Relaxed crystal structures

Hg3BeTe4 (I-42m), relaxed in r2SCAN:
{"group": "I-42m", "cell": {"a": 6.341, "c": 12.595}, "sites": [["Be", "2a", 0, 0, 0], ["Hg", "2b", 0, 0, 0.5], ["Hg", "4d", 0, 0.5, 0.25], ["Te", "8i", 0.2238, 0.2238, 0.1139]]}
